Relaxed surfaces of SiAsS (P2/m)

Miller indices refer to the conventional cell with roughly a = 6.7 Å, b = 3.7 Å, c = 6.2 Å, beta = 117.8°. A slab's termination, or an adsorbate's site, needn't be the most stable one. Unless it was free, the lattice is the bulk crystal's, which may come from another functional.

A (001) slab (6 As, 6 S and 6 Si atoms), relaxed in r2SCAN+rVV10:
18
Lattice="3.6367 0 0 0 6.4975 0 0 0 28.328" pbc="T T F"
S 0 3.839 6.673
As 1.818 0.613 7.144
Si 0 1.997 7.767
Si 0 4.564 8.691
As 1.818 5.947 9.324
S 0 2.723 9.783
S 0 0.589 12.611
As 1.818 3.854 13.07
Si 0 5.241 13.698
Si 0 1.31 14.629
As 1.818 2.697 15.257
S 0 5.962 15.717
S 0 3.828 18.545
As 1.818 0.604 19.004
Si 0 1.987 19.637
Si 0 4.554 20.561
As 1.818 5.939 21.184
S 0 2.712 21.655

A (001) slab (8 As, 8 S and 8 Si atoms), relaxed in r2SCAN+rVV10 with the first 8 atoms held:
24
Lattice="3.6367 0 0 0 6.4975 0 0 0 34.0114" pbc="T T F"
Si 0 5.237 13.703
Si 0 1.315 14.625
As 1.818 2.696 15.251
S 0 5.972 15.704
S 0 3.842 18.307
As 1.818 0.62 18.761
Si 0 2.001 19.387
Si 0 4.577 20.308
S 0 3.803 6.673
As 1.818 0.579 7.146
Si 0 1.963 7.77
Si 0 4.53 8.69
As 1.818 5.912 9.324
S 0 2.691 9.785
S 0 0.584 12.61
As 1.818 3.855 13.065
As 1.818 5.958 20.946
S 0 2.732 21.402
S 0 0.625 24.227
As 1.818 3.901 24.687
Si 0 5.284 25.321
Si 0 1.353 26.242
As 1.818 2.737 26.866
S 0 6.011 27.338
